AgPt2Si (C2/m)

AgPt2Si was modelled from RhPt2Si (C2/m; itself a constructed crystal) by replacing Rh by Ag.

The geometry is from PBEsol (420 eV cutoff) under symmetry constraints. Single-point runs followed with the hybrid HSE06. Values from the machine-learned potential MACE-MPA-0 and r2SCAN follow a separate relaxation.

Computing times, on virtual CPUs of a shared AMD EPYC server
Method | k-points | One run
PBEsol | 9×9×10 | 2 min on 1 CPU
r2SCAN | 9×9×10 | 79 s on 2 CPUs
HSE06 | 7×7×8 | 59 s on 8 CPUs
MACE-MPA-0 | n/a | under 1 s on 1 CPU
One run is the wall time to compute the 8-atom cell from scratch, at fixed geometry with those k-points, plus any analysis of its bands, orbitals and charges, which differs between methods.

HSE06 tends to make a metal's bands too wide and its moments too large, so a GGA is often nearer to measurement. The density of states is a broadened average over interpolated bands, and can be 20% or more from the value at the Fermi level itself.

Formation energy (eV/atom): PBEsol gives −0.323, MACE-MPA-0 gives −0.290, r2SCAN gives −0.299
Volume per atom (Å³): PBEsol gives 15.16, MACE-MPA-0 gives 15.99, r2SCAN gives 15.68
Bulk modulus (GPa): PBEsol gives 166, MACE-MPA-0 gives 108
Density of states at E_F (states/eV per atom): PBEsol gives 0.31, HSE06 gives 0.22, r2SCAN gives 0.30
Shear modulus (GPa): PBEsol gives 37, MACE-MPA-0 gives 26
Debye temperature from elasticity (K): PBEsol gives 217, MACE-MPA-0 gives 184
Highest phonon at Γ (cm⁻¹): PBEsol gives 358, MACE-MPA-0 gives 360

It has no band gap in PBEsol. It has none in HSE06 either.

At 0 K, MACE-MPA-0 finds no imaginary vibration in a supercell of 64 atoms.

The crystal is monoclinic (C2/m). Its primitive cell in POSCAR format:
AgPt2Si
1.0
4.0163 -3.8711 0.0541
4.0163 3.8711 0.0541
-3.858 0 3.8496
Si Ag Pt
2 2 4
Direct
0.1863 0.1863 0.4113
0.8137 0.8137 0.5887
0.6825 0.3175 0.5
0.3175 0.6825 0.5
0.7687 0.2313 0
0.2313 0.7687 0
0.218 0.218 0.873
0.782 0.782 0.127